Relaxed crystal structures

TiBeP (P-62m), relaxed in r2SCAN:
{"group": "P-62m", "cell": {"a": 6.057, "c": 3.399}, "sites": [["Ti", "3f", 0.3907, 0, 0], ["Be", "3g", 0.7365, 0, 0.5], ["P", "1a", 0, 0, 0], ["P", "2d", "1/3", "2/3", 0.5]]}

TiCoB (P-62m), relaxed in r2SCAN:
{"group": "P-62m", "cell": {"a": 5.776, "c": 3.148}, "sites": [["Ti", "3f", 0.4162, 0, 0], ["Co", "3g", 0.7588, 0, 0.5], ["B", "1a", 0, 0, 0], ["B", "2d", "1/3", "2/3", 0.5]]}

TiH2 (P-62m), relaxed in r2SCAN:
{"group": "P-62m", "cell": {"a": 5.057, "c": 2.805}, "sites": [["H", "3f", 0.3907, 0, 0], ["H", "3g", 0.7406, 0, 0.5], ["Ti", "1a", 0, 0, 0], ["Ti", "2d", "1/3", "2/3", 0.5]]}

Ti3Co3BeB2 (P-62m), relaxed in r2SCAN:
{"group": "P-62m", "cell": {"a": 5.915, "c": 3.122}, "sites": [["Ti", "3f", 0.4198, 0, 0], ["Co", "3g", 0.7478, 0, 0.5], ["Be", "1a", 0, 0, 0], ["B", "2d", "1/3", "2/3", 0.5]]}

Ti3Co3B2P (P-62m), relaxed in r2SCAN:
{"group": "P-62m", "cell": {"a": 5.736, "c": 3.409}, "sites": [["Ti", "3f", 0.4385, 0, 0], ["Co", "3g", 0.7475, 0, 0.5], ["P", "1a", 0, 0, 0], ["B", "2d", "1/3", "2/3", 0.5]]}

Ti3Fe3BP2 (P-62m), relaxed in r2SCAN:
{"group": "P-62m", "cell": {"a": 6.097, "c": 3.297}, "sites": [["Ti", "3f", 0.396, 0, 0], ["Fe", "3g", 0.7599, 0, 0.5], ["B", "1a", 0, 0, 0], ["P", "2d", "1/3", "2/3", 0.5]]}

TiVB (P-62m), relaxed in r2SCAN:
{"group": "P-62m", "cell": {"a": 6.12, "c": 3.216}, "sites": [["Ti", "3f", 0.4046, 0, 0], ["V", "3g", 0.7498, 0, 0.5], ["B", "1a", 0, 0, 0], ["B", "2d", "1/3", "2/3", 0.5]]}

Ti3Cr3BP2 (P-62m), relaxed in r2SCAN:
{"group": "P-62m", "cell": {"a": 6.278, "c": 3.236}, "sites": [["Ti", "3f", 0.3971, 0, 0], ["Cr", "3g", 0.7605, 0, 0.5], ["B", "1a", 0, 0, 0], ["P", "2d", "1/3", "2/3", 0.5]]}

Ti3Mn3BP2 (P-62m), relaxed in r2SCAN:
{"group": "P-62m", "cell": {"a": 6.154, "c": 3.333}, "sites": [["Ti", "3f", 0.3991, 0, 0], ["Mn", "3g", 0.7637, 0, 0.5], ["B", "1a", 0, 0, 0], ["P", "2d", "1/3", "2/3", 0.5]]}

Ti3Tc3BP2 (P-62m), relaxed in r2SCAN:
{"group": "P-62m", "cell": {"a": 6.492, "c": 3.188}, "sites": [["Ti", "3f", 0.3948, 0, 0], ["Tc", "3g", 0.7529, 0, 0.5], ["B", "1a", 0, 0, 0], ["P", "2d", "1/3", "2/3", 0.5]]}
